Relaxed structures from a DFT study of interstitial H near the interface of nitrided SiO2 on 4H-SiC(11-20)

They can include metastable forms and reference structures, such as a clean host or a free molecule. Learned potentials proposed many of the starting structures, and made any amorphous part.

A periodic cell (C68H5N12O60Si107, net moment 1 μB), relaxed in HSE06:
252
Lattice="10.6618 0 0 0 10.0772 0 0.2082 1.0451 27.3764" pbc="T T T"
Si 2.631 0.175 0.631
C 2.72 2.134 0.594
Si 0.948 2.884 0.668
Si 9.952 5.388 0.703
Si 6.199 7.816 0.736
C 6.301 9.69 0.727
Si 8.011 0.405 0.75
Si 6.259 2.853 0.811
Si 4.589 5.286 0.81
Si 0.94 7.844 0.799
N 7.843 2.151 0.938
N 0.874 4.644 0.88
N 6.208 4.604 0.926
N 4.629 7.036 0.938
N 10.017 7.136 0.925
N 1.006 9.606 0.882
C 8.932 4.668 2.142
Si 0.073 0.239 2.196
Si 5.374 0.263 2.223
C 0.036 2.128 2.156
Si 3.579 2.745 2.227
Si 8.907 2.777 2.198
C 3.58 4.642 2.246
Si 1.817 5.273 2.228
Si 7.163 5.284 2.221
C 1.878 7.153 2.244
C 7.208 7.17 2.174
Si 3.648 7.752 2.232
Si 8.983 7.798 2.202
C 3.618 9.659 2.152
C 8.961 9.7 2.176
C 5.341 2.145 2.27
Si 2.717 0.218 3.73
C 2.688 2.117 3.747
Si 0.914 2.751 3.741
Si 9.82 5.283 3.742
Si 6.299 7.798 3.75
C 6.286 9.69 3.747
Si 8.067 0.248 3.751
C 8.06 2.15 3.769
Si 6.269 2.766 3.782
C 0.932 4.644 3.768
C 6.283 4.66 3.778
Si 4.494 5.274 3.782
C 4.519 7.175 3.787
C 9.832 7.183 3.768
Si 0.957 7.793 3.773
C 0.937 9.686 3.761
Si 0.058 0.239 5.299
Si 5.392 0.239 5.287
C 0.046 2.132 5.291
C 5.377 2.133 5.303
Si 3.596 2.75 5.29
Si 8.936 2.761 5.304
C 3.602 4.64 5.306
C 8.937 4.651 5.287
Si 1.826 5.273 5.3
Si 7.164 5.283 5.305
C 1.842 7.17 5.303
C 7.176 7.177 5.29
Si 3.62 7.796 5.306
Si 8.949 7.8 5.3
C 3.613 9.685 5.28
C 8.944 9.688 5.291
C 2.712 2.132 6.832
C 8.044 2.136 6.839
Si 0.937 2.756 6.828
Si 6.267 2.76 6.835
C 0.939 4.644 6.835
C 6.272 4.649 6.838
Si 4.495 5.276 6.837
Si 9.829 5.28 6.827
C 4.505 7.172 6.84
C 9.837 7.173 6.831
Si 0.95 7.796 6.832
Si 6.28 7.798 6.824
C 0.946 9.685 6.838
C 6.276 9.686 6.824
Si 2.72 10.316 6.826
Si 8.052 10.319 6.829
C 5.376 2.135 8.362
C 10.71 2.131 8.366
Si 3.601 2.757 8.372
Si 8.934 2.757 8.374
C 3.604 4.646 8.369
C 8.937 4.645 8.363
Si 1.829 5.277 8.366
Si 7.164 5.281 8.367
C 1.84 7.171 8.36
C 7.172 7.173 8.353
Si 3.615 7.797 8.372
Si 8.947 7.796 8.362
C 3.609 9.687 8.366
C 8.943 9.685 8.365
Si 5.385 10.319 8.356
Si 10.718 10.316 8.379
C 2.708 2.133 9.916
C 8.04 2.134 9.912
Si 0.93 2.751 9.905
Si 6.264 2.761 9.893
C 0.937 4.641 9.899
C 6.272 4.65 9.9
Si 4.498 5.28 9.899
Si 9.823 5.273 9.901
C 4.511 7.176 9.907
C 9.841 7.168 9.89
Si 0.956 7.793 9.893
Si 6.287 7.799 9.886
C 0.947 9.682 9.927
C 6.278 9.687 9.883
Si 2.722 10.314 9.911
Si 8.054 10.317 9.902
C 5.378 2.145 11.421
C 10.7 2.126 11.438
C 8.922 4.638 11.443
C 3.617 4.654 11.433
Si 1.832 5.265 11.426
Si 7.15 5.284 11.435
C 1.852 7.172 11.411
C 7.18 7.18 11.411
Si 3.632 7.797 11.448
Si 8.966 7.797 11.421
C 8.94 9.689 11.44
Si 5.398 10.322 11.413
Si 8.917 2.743 11.461
Si 3.59 2.762 11.456
C 3.612 9.694 11.454
Si 10.717 10.306 11.477
Si 9.843 5.282 12.949
C 9.892 7.168 12.947
C 6.295 9.69 12.949
C 2.662 2.142 13.034
C 8.016 2.124 13.035
Si 0.887 2.717 13.004
Si 6.247 2.768 12.973
C 0.928 4.621 12.968
C 6.264 4.658 13.011
Si 4.479 5.287 12.99
C 4.556 7.17 13.01
Si 0.998 7.787 12.963
Si 6.321 7.795 12.967
Si 2.705 10.335 12.999
Si 8.072 10.296 13.006
C 0.951 9.675 13.076
N 5.218 2.139 14.245
N 2.016 7.102 14.223
N 10.57 2 14.313
N 3.487 4.623 14.3
N 7.328 7.135 14.259
N 9.012 9.575 14.339
Si 1.879 5.37 14.396
Si 8.938 7.814 14.42
Si 5.345 10.455 14.364
Si 8.991 2.765 14.525
Si 3.64 2.872 14.461
C 8.997 4.667 14.534
Si 7.242 5.38 14.454
Si 3.587 7.82 14.469
C 3.648 9.685 14.472
Si 10.597 10.328 14.562
H 3.14 10.04 15.377
O 6.334 10.115 15.585
O 0.914 5.159 15.712
O 9.643 7.11 15.73
H 8.415 2.274 15.794
O 6.461 4.941 15.798
Si 9.978 5.503 15.9
O 4.165 7.323 15.902
O 3.146 2.526 15.99
O 0.435 9.909 16.085
O 4.152 4.679 17.113
Si 5.731 5.051 17.215
Si 6.371 10.012 17.166
Si 3.332 3.322 17.407
O 9.535 5.066 17.392
Si 4.619 7.591 17.424
O 5.11 9.116 17.618
O 7.739 9.326 17.608
Si 0.523 9.969 17.72
O 6.394 1.408 17.773
O 5.824 6.564 17.756
O 0.413 1.437 18.14
O 1.901 3.573 18.082
O 6.401 3.998 18.231
O 1.93 9.403 18.283
O 4.216 2.51 18.502
O 3.412 7.32 18.459
O 10.053 9.16 18.562
Si 5.822 2.57 18.705
Si 0.941 2.669 19.018
Si 9.858 5.023 18.971
Si 8.507 9.287 19.02
O 0.421 6.034 19.31
Si 2.729 8.479 19.349
O 10.303 3.536 19.416
O 7.886 8.029 19.816
O 8.605 5.496 19.888
O 8.252 10.595 19.949
O 3.927 9.276 20.076
O 6.301 2.342 20.213
O 1.785 2.194 20.306
O 1.782 7.867 20.512
Si 0.645 6.757 20.743
Si 8.424 6.855 20.77
Si 7.189 1.214 20.959
O 9.893 7.381 21.236
O 6.126 10.157 21.438
Si 4.548 9.778 21.473
O 3.73 1.04 21.811
Si 2.344 1.843 21.764
O 0.999 5.664 21.889
O 7.46 6.604 22.031
O 8.021 1.966 22.128
O 1.181 0.976 22.497
O 4.314 8.612 22.563
O 2.672 3.157 22.654
O 9.645 4.109 22.66
O 6.976 4.219 22.969
Si 8.293 3.271 23.055
Si 10.816 5.132 23.169
Si 6.837 5.801 23.306
O 5.308 6.324 23.573
H 2.584 6.758 23.61
Si 4.943 7.9 23.863
O 10.184 6.353 23.989
O 6.406 8.528 24.075
Si 1.028 10.844 24.091
Si 2.317 3.386 24.213
O 1.175 4.507 24.241
O 10.141 10.732 24.463
O 8.562 2.775 24.577
O 1.908 9.588 24.553
O 7.699 5.986 24.674
O 1.665 2.051 24.84
O 7.567 10.513 25.041
O 3.584 3.766 25.122
Si 9.105 6.655 25.131
O 8.892 8.253 25.072
Si 8.891 1.333 25.214
O 4.037 8.27 25.168
Si 7.437 8.926 25.221
Si 2.856 9.191 25.798
O 9.545 6.128 26.597
O 6.912 8.402 26.648
O 3.388 10.508 26.643
Si 4.037 4 26.651
O 9.161 1.333 26.8
H 0.419 3.621 26.806
O 1.9 8.381 26.822
O 5.587 3.479 26.859
O 4.112 5.625 26.879
H 5.97 11.081 27.213

A periodic cell (C68H5N12O60Si107, charge -1), relaxed in HSE06:
252
Lattice="10.6618 0 0 0 10.0772 0 0.2082 1.0451 27.3764" pbc="T T T"
C 2.693 2.163 0.63
Si 2.59 0.221 0.661
Si 7.964 0.39 0.724
Si 0.928 2.905 0.679
Si 9.932 5.406 0.685
Si 6.17 7.82 0.726
C 6.25 9.694 0.74
Si 6.244 2.857 0.815
Si 4.564 5.293 0.802
Si 0.924 7.873 0.8
N 7.829 2.144 0.934
N 6.185 4.607 0.934
N 0.852 4.663 0.891
N 10.002 7.15 0.929
N 0.969 9.635 0.91
N 4.606 7.038 0.962
C 8.911 4.679 2.139
Si 0.039 0.257 2.209
Si 5.341 0.274 2.23
C 10.674 2.146 2.172
Si 3.558 2.766 2.24
Si 8.884 2.785 2.193
Si 1.796 5.294 2.23
Si 7.142 5.298 2.217
C 7.185 7.183 2.18
Si 3.623 7.766 2.237
Si 8.96 7.809 2.195
C 3.584 9.676 2.175
C 8.93 9.713 2.17
C 5.321 2.159 2.283
C 3.559 4.66 2.254
C 1.852 7.172 2.258
Si 2.692 0.232 3.742
Si 8.042 0.261 3.745
Si 0.894 2.768 3.748
Si 9.799 5.296 3.735
Si 6.281 7.81 3.749
C 2.668 2.133 3.763
C 8.039 2.164 3.773
Si 6.249 2.781 3.785
C 0.912 4.66 3.775
C 6.264 4.674 3.784
Si 4.475 5.292 3.781
C 4.5 7.191 3.797
C 9.81 7.197 3.77
Si 0.935 7.809 3.777
C 0.91 9.703 3.776
C 6.262 9.703 3.755
Si 5.373 0.252 5.29
Si 10.699 0.254 5.306
C 5.359 2.147 5.313
C 10.689 2.147 5.302
Si 3.579 2.765 5.296
Si 8.917 2.775 5.304
C 3.585 4.655 5.312
C 8.92 4.664 5.29
Si 1.808 5.288 5.301
Si 7.147 5.297 5.305
C 1.825 7.184 5.311
C 7.159 7.19 5.295
Si 3.603 7.811 5.311
Si 8.931 7.813 5.298
C 3.593 9.7 5.293
C 8.923 9.703 5.294
C 2.697 2.146 6.843
C 8.029 2.15 6.845
Si 0.922 2.77 6.833
Si 6.252 2.773 6.838
C 0.925 4.658 6.84
C 6.258 4.662 6.842
Si 4.481 5.29 6.838
Si 9.815 5.293 6.825
C 4.491 7.185 6.847
C 9.822 7.187 6.834
Si 0.935 7.81 6.835
Si 6.266 7.811 6.825
C 0.93 9.698 6.848
C 6.26 9.699 6.829
Si 2.704 10.33 6.832
Si 8.036 10.332 6.829
C 5.365 2.148 8.369
C 10.698 2.144 8.373
Si 3.59 2.77 8.377
Si 8.922 2.769 8.377
C 3.593 4.659 8.374
C 8.926 4.658 8.367
Si 1.818 5.29 8.368
Si 7.153 5.293 8.367
C 1.829 7.184 8.365
C 7.161 7.186 8.357
Si 3.604 7.81 8.376
Si 8.936 7.809 8.363
C 3.597 9.7 8.374
C 8.931 9.698 8.369
Si 5.374 10.332 8.36
Si 10.706 10.328 8.384
C 2.7 2.145 9.924
C 8.031 2.146 9.918
Si 0.921 2.764 9.91
Si 6.255 2.773 9.896
C 0.929 4.653 9.903
C 6.264 4.662 9.903
Si 4.49 5.292 9.901
Si 9.815 5.285 9.903
C 4.504 7.188 9.91
C 9.833 7.18 9.892
Si 0.948 7.805 9.896
Si 6.279 7.811 9.888
C 0.938 9.694 9.931
C 6.269 9.699 9.886
Si 2.713 10.326 9.917
Si 8.046 10.329 9.905
C 10.695 2.137 11.444
C 5.373 2.156 11.424
C 8.918 4.649 11.447
C 3.613 4.666 11.436
Si 1.828 5.277 11.429
Si 7.146 5.295 11.437
C 1.847 7.183 11.413
C 7.176 7.191 11.413
Si 8.961 7.808 11.425
C 8.935 9.7 11.443
Si 5.393 10.332 11.415
Si 3.584 2.773 11.462
Si 8.912 2.754 11.465
Si 3.627 7.808 11.451
C 3.606 9.705 11.459
Si 10.712 10.317 11.481
C 9.89 7.178 12.949
C 6.293 9.7 12.948
C 8.014 2.134 13.039
C 2.66 2.153 13.041
Si 0.884 2.727 13.008
Si 6.245 2.778 12.975
C 0.927 4.632 12.97
C 6.263 4.669 13.01
Si 4.478 5.297 12.993
Si 9.842 5.292 12.955
C 4.554 7.18 13.011
Si 0.996 7.797 12.967
Si 6.32 7.804 12.969
Si 2.704 10.345 13.005
Si 8.07 10.305 13.011
C 0.95 9.686 13.076
N 5.218 2.148 14.244
N 2.018 7.112 14.224
N 10.568 2.01 14.315
N 3.488 4.632 14.301
N 7.329 7.143 14.26
N 9.015 9.583 14.341
Si 1.883 5.38 14.398
Si 8.939 7.822 14.427
Si 5.348 10.465 14.366
Si 8.99 2.774 14.53
Si 3.642 2.882 14.468
C 9.001 4.677 14.539
Si 7.245 5.387 14.455
Si 3.591 7.829 14.475
C 3.65 9.695 14.477
Si 10.602 10.336 14.566
H 3.145 10.048 15.384
O 6.357 10.131 15.566
O 0.922 5.165 15.711
O 9.646 7.114 15.73
H 8.414 2.283 15.798
O 6.462 4.933 15.789
Si 9.986 5.508 15.913
O 4.179 7.326 15.897
O 3.161 2.53 15.995
O 0.464 9.912 16.072
O 4.174 4.675 17.121
Si 6.414 10.014 17.15
Si 5.752 5.048 17.219
Si 3.367 3.31 17.423
O 9.573 5.065 17.405
Si 4.652 7.599 17.419
O 5.147 9.123 17.587
O 7.777 9.303 17.564
O 6.451 1.412 17.747
O 5.857 6.568 17.733
Si 0.564 9.96 17.715
O 0.441 1.426 18.135
O 1.942 3.549 18.103
O 6.437 3.998 18.221
O 1.978 9.404 18.26
O 4.271 2.492 18.49
O 3.458 7.334 18.459
O 10.09 9.129 18.52
Si 5.878 2.56 18.703
Si 0.98 2.639 19.04
Si 9.926 5.018 18.987
Si 8.543 9.249 18.984
O 0.497 6.02 19.308
O 10.35 3.522 19.417
Si 2.792 8.508 19.354
O 7.926 7.987 19.766
O 8.68 5.487 19.901
O 8.281 10.56 19.892
O 3.984 9.326 20.048
O 6.375 2.331 20.195
O 1.819 2.14 20.313
O 1.837 7.887 20.497
Si 0.71 6.771 20.738
Si 8.491 6.859 20.77
Si 7.251 1.185 20.94
O 9.96 7.429 21.18
O 6.173 10.162 21.432
Si 4.595 9.745 21.503
O 3.757 1.011 21.836
Si 2.36 1.787 21.789
O 1.036 5.683 21.887
O 7.583 6.611 22.048
O 8.163 1.914 22.054
O 1.173 0.933 22.494
O 4.355 8.562 22.514
O 2.651 3.114 22.671
O 9.794 4.019 22.721
O 7.118 4.173 22.803
Si 8.391 3.215 23.009
Si 0.229 5.144 23.189
Si 6.883 5.732 23.247
O 5.341 6.081 23.419
H 3.3 6.906 23.883
Si 4.619 7.602 23.853
O 10.198 6.348 23.978
O 6.241 8.173 24.114
Si 0.962 10.83 24.091
Si 2.3 3.372 24.225
O 1.287 4.604 24.27
O 10.072 10.632 24.426
O 8.502 2.66 24.531
O 7.744 5.802 24.646
O 1.882 9.632 24.6
O 1.505 2.097 24.82
O 7.45 10.37 24.902
O 8.767 8.169 25.013
Si 8.77 1.189 25.131
Si 9.074 6.598 25.095
Si 7.264 8.775 25.137
O 3.578 3.648 25.159
O 4.162 8.522 25.277
Si 2.886 9.273 25.817
O 9.542 6.128 26.587
O 9.017 1.232 26.732
Si 4.021 3.982 26.661
O 6.91 8.39 26.675
O 3.337 10.629 26.67
H 0.398 3.629 26.823
O 5.569 3.466 26.883
O 4.094 5.61 26.881
O 1.923 8.447 26.853
H 5.92 11.073 27.221

A periodic cell (C136H9N24O120Si214, charge +1), relaxed in HSE06:
503
Lattice="10.6618 10.0772 0 -10.6618 10.0772 0 0.2082 1.0451 27.3764" pbc="T T T"
Si -8.018 10.219 0.62
Si 2.633 10.245 0.614
C -7.932 12.189 0.581
C 2.722 12.204 0.578
Si 0.955 2.768 0.65
Si -0.804 5.431 0.691
Si -4.463 7.816 0.728
Si 6.201 7.817 0.727
C -4.36 9.69 0.719
C 6.301 9.69 0.716
Si -2.65 10.484 0.739
Si 8.013 10.479 0.736
Si 0.947 12.959 0.652
Si -0.714 15.463 0.69
N 0.909 4.662 0.794
Si 4.596 5.287 0.805
Si 0.934 7.855 0.797
Si -4.397 12.93 0.804
Si 6.257 12.929 0.799
Si 4.588 15.36 0.795
Si 0.937 17.912 0.783
N -4.448 4.604 0.914
N -6.03 7.033 0.926
N 4.627 7.033 0.928
N -0.656 7.145 0.923
N -9.653 9.603 0.869
N 1.003 9.602 0.871
N -2.817 12.23 0.931
N 7.846 12.23 0.924
N -4.457 14.681 0.915
N 0.872 14.719 0.867
N -0.648 17.211 0.915
C 0.036 2.133 2.142
C -1.72 4.665 2.129
C -7.039 9.653 2.144
C 3.618 9.659 2.14
C 0.038 12.206 2.145
C -1.73 14.745 2.133
Si 0.076 0.223 2.188
Si -1.766 2.768 2.187
C 3.586 4.638 2.242
Si -3.509 5.286 2.215
C -3.454 7.171 2.168
C 1.878 7.159 2.238
C 7.207 7.172 2.164
Si -7.011 7.744 2.224
Si -1.691 7.815 2.211
Si 3.658 7.76 2.226
C -1.702 9.706 2.169
C 8.963 9.702 2.165
Si -5.284 10.337 2.217
Si 0.072 10.321 2.19
Si 5.377 10.341 2.213
Si -7.077 12.812 2.226
Si 3.578 12.819 2.214
Si -1.753 12.856 2.191
C 3.581 14.716 2.232
Si 1.816 15.347 2.215
Si -3.496 15.363 2.212
C 1.878 17.229 2.229
Si -1.678 17.872 2.193
Si 1.861 5.301 2.284
C -5.318 12.221 2.26
C 5.344 12.222 2.258
Si 0.921 2.741 3.739
C 0.923 4.638 3.739
Si -0.847 5.293 3.741
Si -4.365 7.799 3.747
Si 6.303 7.799 3.743
C -9.723 9.687 3.75
C -4.375 9.691 3.739
C 6.287 9.691 3.736
Si -7.942 10.289 3.724
Si -2.595 10.33 3.748
Si 2.719 10.298 3.723
Si 8.068 10.323 3.743
C -7.972 12.191 3.738
C 2.691 12.195 3.735
Si 0.916 12.83 3.733
Si -0.84 15.36 3.734
C -4.374 4.659 3.768
Si 4.506 5.277 3.784
C -6.142 7.172 3.777
C -0.83 7.188 3.761
C 4.521 7.175 3.777
Si 0.955 7.805 3.775
C 0.938 9.69 3.75
C -2.6 12.229 3.761
C 8.064 12.229 3.757
Si -4.39 12.843 3.776
Si 6.268 12.842 3.773
C -4.375 14.737 3.768
C 0.933 14.722 3.756
Si 4.493 15.349 3.772
C -0.829 17.261 3.757
Si 0.959 17.866 3.763
Si 0.058 0.236 5.293
C 0.047 2.132 5.277
Si -1.726 2.761 5.297
C 3.602 4.64 5.295
C -1.723 4.651 5.274
Si -3.499 5.285 5.3
Si 1.83 5.276 5.296
C -3.485 7.177 5.282
C 1.843 7.17 5.292
C 7.178 7.178 5.28
Si -7.041 7.794 5.3
Si -1.714 7.804 5.3
Si 3.623 7.799 5.301
C -7.048 9.684 5.27
C -1.717 9.691 5.283
C 3.614 9.686 5.269
C 8.945 9.689 5.281
Si -5.269 10.316 5.282
Si 0.058 10.32 5.294
Si 5.394 10.316 5.28
C -5.283 12.211 5.294
C 0.048 12.211 5.281
C 5.38 12.211 5.293
Si -7.061 12.825 5.287
Si -1.724 12.84 5.299
Si 3.598 12.827 5.282
C -1.722 14.729 5.277
C 3.604 14.717 5.295
Si 1.827 15.35 5.292
Si -3.494 15.361 5.3
C 1.844 17.247 5.292
Si -1.71 17.877 5.293
Si 0.94 2.754 6.822
C -4.388 4.649 6.828
C 0.939 4.644 6.818
Si -0.833 5.282 6.821
Si 4.498 5.277 6.833
C -6.156 7.172 6.831
C -0.824 7.174 6.823
C 4.506 7.173 6.83
Si -4.382 7.799 6.819
Si 0.951 7.798 6.828
Si 6.282 7.799 6.818
C -9.715 9.685 6.828
C -4.385 9.687 6.815
C 0.947 9.686 6.828
C 6.277 9.687 6.814
Si -7.94 10.315 6.82
Si -2.609 10.321 6.824
Si 2.722 10.318 6.819
Si 8.053 10.319 6.822
C -7.948 12.209 6.822
C -2.616 12.215 6.83
C 2.715 12.21 6.822
C 8.046 12.214 6.828
Si -4.392 12.838 6.829
Si 0.94 12.835 6.822
Si 6.269 12.838 6.828
C -4.388 14.727 6.827
C 0.942 14.723 6.824
Si -0.83 15.358 6.821
Si 4.496 15.353 6.83
C -0.823 17.251 6.822
Si 0.952 17.872 6.825
C -3.488 7.174 8.344
C 1.842 7.172 8.35
C 7.174 7.174 8.343
Si 5.387 10.32 8.35
C 0.05 2.132 8.354
Si -1.726 2.757 8.368
C -1.723 4.646 8.353
C 3.606 4.647 8.359
Si -3.497 5.282 8.361
Si 1.831 5.278 8.358
Si -7.046 7.798 8.366
Si -1.714 7.798 8.357
Si 3.617 7.799 8.366
C -7.051 9.688 8.357
C -1.717 9.687 8.356
C 3.61 9.688 8.356
C 8.945 9.686 8.355
Si -5.275 10.32 8.351
Si 0.058 10.317 8.373
C -5.283 12.213 8.353
C 0.051 12.209 8.355
C 5.379 12.213 8.352
Si -7.058 12.835 8.367
Si -1.725 12.835 8.368
Si 3.604 12.836 8.366
C -1.723 14.724 8.354
C 3.606 14.724 8.359
Si -3.496 15.359 8.361
Si 1.831 15.354 8.359
C 1.842 17.249 8.35
Si -1.713 17.874 8.355
Si 0.058 20.393 8.372
Si 0.932 2.752 9.898
C 0.938 4.641 9.886
C -4.388 4.651 9.891
Si -0.837 5.274 9.894
Si 4.5 5.281 9.893
C -6.148 7.177 9.898
C -0.819 7.169 9.881
C 4.514 7.177 9.897
Si -4.374 7.8 9.88
Si 0.958 7.794 9.886
Si 6.289 7.8 9.879
C -9.713 9.683 9.916
C -4.382 9.688 9.874
C 0.949 9.683 9.916
C 6.28 9.688 9.874
Si -7.938 10.315 9.905
Si -2.606 10.319 9.896
Si 2.724 10.316 9.905
Si 8.056 10.318 9.895
C -7.951 12.21 9.906
C -2.62 12.212 9.903
C 2.711 12.211 9.907
C 8.042 12.212 9.902
Si -4.395 12.84 9.887
Si 0.933 12.83 9.899
Si 6.266 12.84 9.886
C -4.388 14.728 9.89
C 0.939 14.719 9.889
Si -0.837 15.351 9.895
Si 4.5 15.358 9.893
C -0.819 17.246 9.88
Si 0.958 17.87 9.886
C 0.041 2.127 11.428
C -1.738 4.639 11.433
C 3.619 4.655 11.422
Si -3.51 5.285 11.429
Si 1.835 5.266 11.418
C -3.48 7.181 11.403
C 1.854 7.173 11.4
C 7.182 7.181 11.402
Si -7.028 7.797 11.442
Si -1.694 7.799 11.415
Si 3.634 7.798 11.441
C -7.048 9.694 11.445
C -1.719 9.69 11.431
C 3.614 9.695 11.445
C 8.943 9.69 11.43
Si -5.262 10.323 11.406
Si 5.4 10.323 11.406
C -5.281 12.224 11.411
C 0.041 12.204 11.429
C 5.381 12.224 11.411
Si -7.069 12.84 11.449
Si 3.593 12.841 11.45
C -1.738 14.716 11.435
C 3.62 14.733 11.424
Si 1.835 15.344 11.42
Si -3.509 15.362 11.429
C 1.854 17.25 11.401
Si -1.694 17.875 11.414
Si -1.742 2.745 11.453
Si 0.057 10.308 11.47
Si -1.742 12.822 11.454
Si 0.057 20.384 11.469
Si -0.816 5.283 12.943
C -0.767 7.169 12.938
C -4.364 9.691 12.941
C 6.298 9.692 12.94
Si -0.816 15.36 12.944
C -0.767 17.246 12.938
Si 0.89 2.718 12.995
C 0.93 4.622 12.957
Si 4.482 5.288 12.982
C -6.104 7.171 13.002
C 4.559 7.171 13
Si -4.338 7.796 12.96
Si 1 7.788 12.955
Si 6.324 7.796 12.959
Si -7.954 10.336 12.991
Si -2.588 10.298 12.999
Si 2.708 10.337 12.991
Si 8.074 10.298 12.998
C -7.997 12.22 13.024
C -2.643 12.203 13.026
C 2.665 12.221 13.025
C 8.019 12.203 13.025
Si -4.411 12.847 12.966
Si 0.89 12.796 12.996
Si 6.25 12.847 12.965
C -4.395 14.737 13.002
C 0.931 14.7 12.959
C 6.267 14.737 13.002
Si 4.481 15.366 12.984
Si 1 17.865 12.956
C 0.953 9.676 13.066
C 0.953 19.754 13.065
N -3.33 7.136 14.25
N 2.02 7.103 14.212
N -5.441 12.217 14.235
N 5.22 12.217 14.235
N -3.33 17.214 14.249
N 2.019 17.181 14.214
N -0.089 2.002 14.301
N 3.49 4.624 14.289
N -1.647 9.576 14.329
N 9.015 9.577 14.328
N -0.089 12.078 14.303
N 3.49 14.701 14.291
Si -3.417 5.381 14.448
Si 1.883 5.371 14.387
Si -1.721 7.815 14.413
Si -5.314 10.456 14.357
Si 5.348 10.457 14.356
Si 1.883 15.449 14.389
Si -3.417 15.459 14.447
Si -1.721 17.892 14.413
Si -1.668 2.766 14.517
C -1.661 4.669 14.527
Si -7.072 7.822 14.463
Si 3.59 7.822 14.461
C -7.011 9.687 14.463
C 3.652 9.687 14.463
Si -1.668 12.843 14.518
Si -7.019 12.951 14.452
Si 3.643 12.951 14.454
C -1.661 14.746 14.529
Si -0.062 10.329 14.552
Si -0.063 20.407 14.552
H -7.519 10.043 15.369
H 3.143 10.042 15.368
O -4.323 10.118 15.575
O 6.341 10.121 15.574
O 0.919 5.16 15.701
O -1.015 7.112 15.721
O 0.918 15.238 15.704
O -1.016 17.19 15.721
O -4.198 4.941 15.791
H -2.245 12.349 15.786
H 8.418 12.35 15.785
O -4.199 15.02 15.79
Si -0.678 5.505 15.894
O -6.495 7.326 15.896
O 4.169 7.323 15.892
Si -0.679 15.583 15.897
O -7.512 12.604 15.98
O 3.15 12.604 15.983
O 0.44 9.908 16.073
O 0.438 19.987 16.073
O 4.156 4.682 17.103
O 4.156 14.757 17.106
Si -4.283 10.015 17.157
Si 6.377 10.015 17.155
Si -4.927 15.131 17.208
Si 5.735 15.13 17.209
O -1.111 5.072 17.39
Si -6.037 7.595 17.418
Si 4.624 7.595 17.414
Si -7.325 13.402 17.396
Si 3.337 13.4 17.401
O -1.114 15.153 17.393
O -5.542 9.119 17.611
O 5.115 9.12 17.605
O -2.912 9.332 17.597
O 7.746 9.329 17.597
O -4.834 6.566 17.749
O 5.827 6.567 17.748
Si 0.529 9.975 17.707
Si 0.527 20.05 17.707
O -4.26 11.489 17.764
O 6.403 11.487 17.767
O 0.412 1.441 18.126
O 1.906 3.576 18.071
O 0.407 11.521 18.12
O 1.908 13.65 18.079
O -4.257 14.079 18.225
O 6.406 14.078 18.226
O -8.726 9.411 18.267
O 1.94 9.421 18.269
O 3.416 7.331 18.45
O -6.441 12.589 18.491
O 4.223 12.587 18.495
O 3.42 17.406 18.458
O -0.598 9.164 18.554
O -0.602 19.239 18.552
Si -4.835 12.65 18.696
Si 5.829 12.648 18.699
Si 0.947 2.668 19.004
Si -0.787 5.026 18.969
Si -2.145 9.292 19.008
Si 8.513 9.288 19.007
Si 0.942 12.744 19.007
Si -0.793 15.103 18.973
O 0.438 6.033 19.317
Si -7.929 8.492 19.339
Si 2.739 8.496 19.334
O 0.433 16.108 19.325
O -0.346 3.538 19.416
O -0.353 13.614 19.414
O -2.761 8.03 19.802
O -2.767 18.106 19.803
O -2.042 5.497 19.887
O -2.408 10.594 19.944
O 8.255 10.592 19.942
O -2.049 15.574 19.89
O -6.736 9.301 20.065
O 3.94 9.292 20.061
O -4.36 12.419 20.206
O 6.306 12.418 20.208
O -8.863 12.263 20.288
O 1.782 12.251 20.293
O 1.788 7.893 20.5
O 1.783 17.965 20.505
Si 0.663 6.774 20.739
Si 0.656 16.847 20.749
Si -2.224 6.861 20.758
Si -2.231 16.938 20.762
Si -3.47 11.294 20.952
Si 7.198 11.293 20.953
O -0.757 7.381 21.236
O -0.765 17.46 21.239
O -4.535 10.165 21.444
O 6.133 10.164 21.449
Si -6.113 9.782 21.467
Si 4.554 9.783 21.464
Si -8.318 11.921 21.75
O -6.936 11.114 21.833
O 3.732 11.116 21.815
Si 2.341 11.91 21.751
O 1.041 5.702 21.902
O 1.027 15.776 21.912
O -3.191 6.618 22.022
O -3.204 16.7 22.023
O -2.63 12.05 22.117
O 8.047 12.051 22.112
O -6.351 8.598 22.541
O 4.299 8.606 22.544
O 1.184 11.036 22.489
O -9.493 11.07 22.485
O -8.001 13.244 22.637
O 2.654 13.231 22.639
O -0.98 4.121 22.669
O -0.998 14.194 22.661
O -3.676 14.304 22.944
O 7.003 14.3 22.949
Si -2.341 3.277 23.037
Si -2.358 13.358 23.038
Si 0.187 5.156 23.164
Si 0.172 15.222 23.173
Si -3.821 5.802 23.28
Si -3.827 15.882 23.285
O -5.351 6.318 23.551
O 5.3 6.321 23.553
Si -5.723 7.891 23.84
Si 4.927 7.892 23.84
O -0.457 6.373 23.988
O -0.476 16.432 23.998
O -4.273 8.535 24.081
O 6.371 8.546 24.084
Si 1.013 10.843 24.08
Si -9.641 10.855 24.077
Si 2.321 3.394 24.195
Si 2.317 13.458 24.201
O 1.19 14.594 24.249
O 1.215 4.554 24.253
O -0.539 10.748 24.445
O -8.753 9.604 24.537
O 10.138 10.725 24.458
O 1.852 9.566 24.57
O -2.113 12.867 24.57
O 8.575 12.855 24.565
O -2.961 5.994 24.655
O -2.977 16.069 24.662
O -9.016 12.149 24.829
O 1.668 12.118 24.829
O -3.11 10.526 25.042
O 7.561 10.518 25.041
Si -1.564 6.676 25.093
O -6.662 8.225 25.132
O 3.973 8.208 25.13
O -1.776 8.27 25.056
O -7.069 13.832 25.112
O 3.593 13.825 25.107
Si -1.57 16.733 25.122
O -1.786 18.332 25.058
Si -3.234 8.94 25.214
Si 7.425 8.931 25.212
Si -1.783 11.425 25.201
Si 8.89 11.41 25.2
Si -7.815 9.172 25.773
Si 2.827 9.155 25.782
O -1.106 6.144 26.57
O -3.736 8.401 26.647
O 6.903 8.4 26.64
O -7.267 10.482 26.631
O 3.369 10.46 26.638
Si -6.615 14.061 26.635
Si 4.041 14.071 26.633
O -1.137 16.207 26.594
H 0.424 3.617 26.771
O 1.882 8.326 26.829
O -1.504 11.413 26.788
O 9.166 11.419 26.789
O -5.069 13.563 26.849
O 5.592 13.552 26.848
H 0.416 13.693 26.793
O 1.886 18.452 26.802
O 4.064 5.614 26.896
O 4.116 15.695 26.865
H -4.69 11.077 27.203
H 5.973 11.081 27.201
H 1.625 6.057 27.348
